Relaxed surfaces of SiPdRh (F-43m)

Miller indices refer to the conventional cell with roughly a = 5.6 Å. A slab's termination, or an adsorbate's site, needn't be the most stable one. Unless it was free, the lattice is the bulk crystal's, which may come from another functional.

A (111) slab (5 Pd, 5 Rh and 5 Si atoms), relaxed in r2SCAN with the first 5 atoms held:
15
Lattice="3.9686 0 0 -1.9843 3.4369 0 0 0 28.9216" pbc="T T F"
Rh 1.984 1.146 12.031
Pd 0 2.291 13.651
Si 1.984 1.146 14.461
Rh 0 0 15.271
Pd 1.984 1.146 16.891
Pd 1.984 1.146 7.199
Si 0 0 7.99
Rh 0 2.291 8.778
Pd 0 0 10.42
Si 0 2.291 11.223
Si 0 0 17.706
Rh 0 2.291 18.5
Pd 0 0 20.116
Si 0 2.291 20.97
Rh 1.984 1.146 21.679

A (110) slab (8 Pd, 8 Rh and 8 Si atoms), relaxed in r2SCAN:
24
Lattice="3.9686 0 0 0 5.6125 0 0 0 28.2302" pbc="T T F"
Pd 1.984 1.403 7.156
Rh 1.984 4.212 7.23
Si 0 5.572 7.229
Rh 0 1.41 9.149
Si 1.984 2.801 9.137
Pd 0 4.196 9.19
Si 0 0.008 11.14
Pd 1.984 1.41 11.132
Rh 1.984 4.216 11.146
Rh 0 1.411 13.118
Si 1.984 2.816 13.123
Pd 0 4.22 13.125
Si 0 0.01 15.107
Pd 1.984 1.414 15.105
Rh 1.984 4.217 15.112
Rh 0 1.41 17.084
Si 1.984 2.815 17.09
Pd 0 4.216 17.098
Pd 1.984 1.39 19.04
Rh 1.984 4.216 19.082
Si 0 5.607 19.093
Rh 0 1.406 21
Si 1.984 2.766 21.001
Pd 0 4.21 21.075

A (100) slab (12 Pd, 12 Rh and 12 Si atoms), relaxed in r2SCAN:
36
Lattice="5.6125 0 0 0 5.6125 0 0 0 31.1774" pbc="T T F"
Si 0 0 7.529
Pd 1.482 1.482 8.549
Pd 4.13 4.13 8.549
Rh 4.218 1.394 8.655
Rh 1.394 4.218 8.655
Si 2.806 0 9.964
Si 0 2.806 9.964
Rh 1.405 1.405 11.369
Pd 4.212 1.401 11.404
Pd 1.401 4.212 11.404
Rh 4.207 4.207 11.369
Si 0 0 12.784
Si 2.806 2.806 12.791
Pd 1.401 1.401 14.178
Rh 4.209 1.403 14.195
Rh 1.403 4.209 14.195
Pd 4.211 4.211 14.178
Si 2.806 0 15.589
Si 0 2.806 15.589
Rh 1.403 1.403 16.982
Pd 4.207 1.405 16.999
Pd 1.405 4.207 16.999
Rh 4.209 4.209 16.982
Si 0 0 18.387
Si 2.806 2.806 18.393
Pd 1.406 1.406 19.773
Rh 4.211 1.401 19.808
Rh 1.401 4.211 19.808
Pd 4.207 4.207 19.773
Si 2.806 0 21.213
Si 0 2.806 21.213
Rh 1.412 1.412 22.522
Rh 4.201 4.201 22.522
Pd 4.288 1.324 22.628
Pd 1.324 4.288 22.628
Si 2.806 2.806 23.648

A (221) slab (11 Pd, 11 Rh and 11 Si atoms), relaxed in r2SCAN with the first 13 atoms held:
33
Lattice="3.9686 0 0 0 11.9058 0 0 0 24.6295" pbc="T T F"
Si 1.984 9.922 10.444
Pd 1.984 2.646 10.912
Rh 0 8.599 10.912
Si 0 1.323 11.379
Rh 1.984 0 11.847
Pd 0 5.953 11.847
Si 1.984 4.63 12.315
Rh 0 3.307 12.782
Pd 1.984 9.26 12.782
Si 0 7.937 13.25
Pd 0 0.661 13.718
Rh 1.984 6.614 13.718
Si 1.984 11.244 14.186
Pd 1.984 1.345 7.235
Si 0 0.023 7.731
Pd 0 4.635 8.134
Rh 1.984 10.625 8.177
Si 1.984 3.332 8.589
Pd 1.984 7.946 9.009
Rh 0 2.015 9.058
Si 0 6.617 9.511
Rh 1.984 5.316 9.967
Pd 0 11.248 10.024
Pd 1.984 3.948 14.641
Rh 0 9.924 14.643
Si 0 2.633 15.166
Pd 0 7.221 15.539
Rh 1.984 1.308 15.554
Si 1.984 5.9 16.079
Rh 0 4.626 16.468
Pd 1.984 10.578 16.514
Si 0 9.159 16.911
Rh 1.984 7.904 17.357

A (331) slab (10 Pd, 10 Rh and 10 Si atoms), relaxed in r2SCAN with the first 12 atoms held:
30
Lattice="3.9686 0 0 1.9843 8.6494 0 0 0 26.5721" pbc="T T F"
Pd 1.984 2.276 11.033
Si 3.969 0.91 11.355
Rh 3.969 8.194 11.677
Pd 3.969 5.463 12.32
Si 1.984 4.097 12.642
Rh 3.969 2.731 12.964
Pd 0 0 13.608
Si 3.969 7.284 13.93
Rh 1.984 5.918 14.252
Pd 1.984 3.187 14.896
Si 3.969 1.821 15.217
Rh 1.984 0.455 15.539
Pd 1.984 1.355 7.233
Si 1.984 8.645 7.579
Rh 3.969 7.3 7.88
Pd 3.969 4.549 8.398
Si 1.984 3.182 8.779
Rh 3.969 1.848 9.116
Pd 1.984 7.732 9.786
Si 3.969 6.347 10.049
Rh 1.984 5.003 10.36
Pd 3.969 6.372 16.18
Si 1.984 5.017 16.53
Rh 3.969 3.646 16.826
Pd 3.969 0.855 17.424
Si 3.969 8.149 17.828
Rh 1.984 6.813 18.097
Pd 1.984 4.084 18.762
Si 3.969 2.641 18.999
Rh 1.984 1.346 19.307

A (210) slab (20 Pd, 20 Rh and 20 Si atoms), relaxed in r2SCAN:
60
Lattice="5.6125 0 0 0 12.5499 0 0 0 26.8899" pbc="T T F"
Rh 1.643 1.586 7.296
Pd 4.48 1.913 7.332
Si 0.092 12.506 7.923
Si 2.655 6.007 8.02
Pd 1.214 4.209 8.316
Pd 4.23 10.675 8.405
Rh 4.103 4.348 8.5
Rh 1.464 10.687 8.47
Si 2.793 2.48 9.068
Si 0.051 8.882 9.06
Rh 1.316 6.924 9.624
Pd 4.174 6.981 9.553
Rh 4.215 0.623 9.711
Pd 1.423 0.612 9.798
Si 5.556 5.032 10.258
Si 2.839 11.284 10.322
Rh 1.374 3.152 10.941
Pd 1.429 9.408 10.943
Rh 4.221 9.398 10.924
Pd 4.18 3.126 10.975
Si 2.807 7.512 11.513
Si 5.595 1.268 11.605
Pd 1.37 5.648 12.163
Rh 4.184 5.651 12.161
Rh 1.403 11.912 12.221
Pd 4.213 11.926 12.194
Si 2.775 3.778 12.829
Si 0 10.032 12.811
Rh 1.388 8.143 13.41
Pd 4.196 8.149 13.426
Pd 1.39 1.891 13.464
Rh 4.194 1.897 13.479
Si 2.807 0.008 14.079
Si 5.581 6.262 14.061
Rh 1.378 4.389 14.729
Pd 4.176 4.392 14.727
Pd 1.406 10.664 14.695
Rh 4.21 10.678 14.669
Si 2.788 8.772 15.285
Si 0 2.528 15.377
Pd 4.235 0.632 15.947
Pd 1.374 6.913 15.915
Rh 4.18 6.888 15.949
Rh 1.414 0.642 15.966
Si 2.75 5.007 16.632
Si 0.033 11.306 16.568
Pd 4.229 9.427 17.091
Rh 1.408 9.417 17.179
Pd 1.368 3.059 17.337
Rh 4.123 3.116 17.266
Si 2.857 1.158 17.83
Si 5.599 7.56 17.821
Rh 1.297 5.692 18.39
Rh 4.27 11.903 18.42
Pd 1.424 11.914 18.485
Pd 4.02 5.831 18.573
Si 5.461 4.033 18.87
Si 2.898 10.084 18.967
Pd 1.673 8.127 19.558
Rh 4.449 8.453 19.593

A (531) slab (11 Pd, 11 Rh and 11 Si atoms), relaxed in r2SCAN with the first 11 atoms held:
33
Lattice="6.8738 0 0 -1.1456 6.7777 0 0 0 24.3011" pbc="T T F"
Pd 2.291 3.873 10.49
Rh 1.146 1.356 10.965
Si 0 3.486 11.202
Pd 5.728 5.616 11.439
Rh 4.583 3.098 11.913
Si 3.437 5.229 12.151
Pd 3.437 0.581 12.388
Rh 1.146 4.841 12.862
Si 1.146 0.194 13.099
Pd 0 2.324 13.336
Rh 4.583 6.584 13.811
Rh -0.04 1.294 7.379
Si 5.605 3.27 7.585
Pd 4.574 5.447 7.615
Rh 3.377 2.888 8.147
Si 2.332 5.001 8.385
Pd 2.327 0.357 8.525
Rh 0.052 4.608 8.998
Si -1.111 6.749 9.28
Pd 5.701 2.117 9.644
Rh 3.443 6.386 10.013
Si 3.414 1.715 10.239
Si 4.602 1.948 14.051
Pd 3.399 4.056 14.251
Rh 2.328 1.564 14.704
Si 1.092 3.72 15.029
Pd -0.078 5.871 15.321
Rh 5.695 3.338 15.664
Si 4.498 5.368 15.894
Pd 4.749 0.803 16.216
Rh 2.29 5.013 16.632
Si 2.503 0.362 16.698
Pd 1.131 2.315 16.978

A (310) slab (12 Pd, 12 Rh and 12 Si atoms), relaxed in r2SCAN:
36
Lattice="5.6125 0 0 0 8.8741 0 0 0 24.1015" pbc="T T F"
Rh 4.438 4.234 7.316
Pd 1.643 4.544 7.3
Si 5.492 8.67 7.436
Pd 4.039 6.937 7.957
Si 2.881 2.726 8.123
Rh 1.313 7.087 8.141
Pd 1.389 0.951 8.838
Rh 4.159 0.898 8.92
Si 5.602 5.316 8.968
Si 2.774 7.998 9.782
Rh 1.407 3.544 9.85
Pd 4.227 3.535 9.928
Si 0.015 1.765 10.713
Rh 4.18 6.222 10.698
Pd 1.389 6.203 10.753
Rh 1.395 0.011 11.564
Pd 4.196 0.004 11.588
Si 2.781 4.436 11.638
Pd 1.389 2.658 12.514
Rh 4.201 2.652 12.538
Si 5.587 7.1 12.464
Pd 4.195 5.333 13.348
Si 2.821 0.897 13.388
Rh 1.374 5.314 13.404
Pd 1.421 8.001 14.173
Si 5.58 3.538 14.319
Rh 4.213 7.992 14.251
Si 2.796 6.22 15.133
Rh 1.353 1.764 15.182
Pd 4.195 1.712 15.263
Rh 4.119 4.449 15.96
Si 0.075 8.81 15.978
Pd 1.233 4.599 16.144
Si 2.685 2.867 16.666
Pd 4.449 6.993 16.801
Rh 1.632 7.303 16.786

A (210) slab (10 Pd, 10 Rh and 10 Si atoms), relaxed in r2SCAN with the first 12 atoms held:
30
Lattice="5.6125 0 0 -2.8062 6.2749 0 0 0 26.2624" pbc="T T F"
Pd -1.403 3.137 10.935
Rh 1.403 3.137 10.935
Si 0 1.255 11.562
Rh -1.403 5.647 12.19
Pd 1.403 5.647 12.19
Si 2.806 3.765 12.817
Pd 1.403 1.882 13.445
Rh 4.209 1.882 13.445
Si 2.806 0 14.072
Pd -1.403 4.392 14.7
Rh 1.403 4.392 14.7
Si 0 2.51 15.327
Rh 1.572 1.679 7.292
Pd 4.407 1.915 7.297
Si -2.747 6.25 7.909
Pd 1.366 4.37 8.317
Rh -1.406 4.418 8.455
Si 2.818 2.552 9.025
Rh 4.213 0.616 9.687
Pd 1.44 0.63 9.755
Si 0.023 5.003 10.278
Rh 1.396 0.634 15.937
Pd 4.224 0.633 15.919
Si 2.791 4.993 16.577
Rh 4.175 3.107 17.245
Pd 1.404 3.075 17.273
Si 2.835 1.215 17.781
Rh 1.397 5.702 18.391
Pd -1.492 5.765 18.455
Si -0.049 4.015 18.843

A (311) slab (18 Pd, 18 Rh and 18 Si atoms), relaxed in r2SCAN with the first 24 atoms held:
54
Lattice="6.8738 0 0 2.2913 7.5993 0 0 0 29.57" pbc="T T F"
Rh 0 0 11.824
Rh 1.146 3.8 11.824
Si 4.583 0.691 12.247
Si 5.728 4.491 12.247
Pd 2.291 1.382 12.67
Pd 3.437 5.181 12.67
Rh 4.583 2.763 13.516
Rh 5.728 6.563 13.516
Si 2.291 3.454 13.939
Si 3.437 7.254 13.939
Pd 5.728 0.345 14.362
Pd 6.874 4.145 14.362
Rh 1.146 1.727 15.208
Rh 2.291 5.527 15.208
Si 5.728 2.418 15.631
Si 6.874 6.218 15.631
Pd 3.437 3.109 16.054
Pd 4.583 6.908 16.054
Rh 4.583 0.691 16.9
Rh 5.728 4.491 16.9
Si 2.291 1.382 17.323
Si 3.437 5.181 17.323
Pd 6.874 2.073 17.746
Pd 8.019 5.872 17.746
Si 6.526 0.111 7.506
Pd 4.34 0.763 7.617
Pd 5.672 4.504 7.676
Rh 6.812 2.14 8.494
Rh 7.957 5.844 8.485
Si 4.558 2.776 8.914
Si 5.747 6.549 8.914
Pd 2.286 3.448 9.21
Pd 3.472 7.252 9.209
Rh 4.564 4.845 10.138
Rh 3.405 1.042 10.162
Si 1.145 1.734 10.534
Si 2.3 5.519 10.527
Pd 5.718 2.417 11.008
Pd 6.878 6.219 11.011
Rh 2.285 3.459 18.596
Rh 3.437 7.253 18.592
Si 5.728 0.337 19.04
Si 6.879 4.149 19.039
Pd 3.454 1.05 19.404
Pd 4.599 4.812 19.39
Rh 6.837 6.228 20.238
Rh 5.717 2.418 20.319
Si 3.449 3.119 20.727
Si 4.614 6.888 20.697
Pd 1.215 3.971 21.171
Pd 2.266 7.41 21.16
Rh 2.461 1.325 21.91
Rh 3.649 5.128 21.866
Si 7.21 1.964 21.974

A (511) slab (20 Pd, 20 Rh and 20 Si atoms), relaxed in r2SCAN with the first 22 atoms held:
60
Lattice="7.9372 0 0 -1.9843 10.3108 0 0 0 25.1412" pbc="T T F"
Rh 1.984 7.256 10.68
Rh 5.953 7.256 10.68
Pd 0 9.165 11.22
Pd 3.969 9.165 11.22
Si 1.984 4.964 11.49
Si 5.953 4.964 11.49
Rh 0 0.764 11.761
Rh 3.969 0.764 11.761
Pd 1.984 2.673 12.301
Pd 5.953 2.673 12.301
Si 1.984 8.783 12.571
Si 5.953 8.783 12.571
Rh 0 4.583 12.841
Rh 3.969 4.583 12.841
Pd 1.984 6.492 13.381
Pd 5.953 6.492 13.381
Si 0 2.291 13.651
Si 3.969 2.291 13.651
Rh 0 8.401 13.921
Rh 3.969 8.401 13.921
Pd 0 0 14.461
Pd 3.969 0 14.461
Si 5.904 10.121 7.494
Rh 0.124 6.106 7.592
Pd 5.902 7.845 7.941
Rh 2.711 5.74 7.997
Pd 1.926 8.296 8.024
Si 0.036 3.947 8.341
Si 3.961 3.848 8.365
Rh -0.062 9.931 8.592
Rh 3.958 9.904 8.609
Pd 3.959 1.536 8.987
Pd -0.01 1.626 8.992
Si 3.903 7.57 9.232
Si -0.028 7.653 9.329
Rh 5.953 3.486 9.534
Rh 1.987 3.484 9.589
Pd -0.006 5.376 10.215
Pd 3.996 5.36 10.247
Si 1.985 1.178 10.381
Si 5.942 1.19 10.375
Si -0.006 6.112 14.76
Si 3.972 6.115 14.76
Rh 1.986 1.904 14.97
Rh 5.95 1.911 14.962
Pd 0.01 3.8 15.568
Pd 3.955 3.799 15.575
Si -0.001 9.929 15.838
Si 3.969 9.937 15.839
Rh 5.951 5.675 16.036
Rh 1.982 5.701 16.104
Pd -0.147 7.647 16.652
Pd 4.115 7.651 16.652
Si 1.978 3.429 16.779
Si 5.954 3.454 16.754
Rh 5.952 9.675 17.065
Rh 1.985 9.663 17.152
Pd 1.969 1.274 17.628
Pd 5.967 1.29 17.615
Si 1.985 7.461 17.567
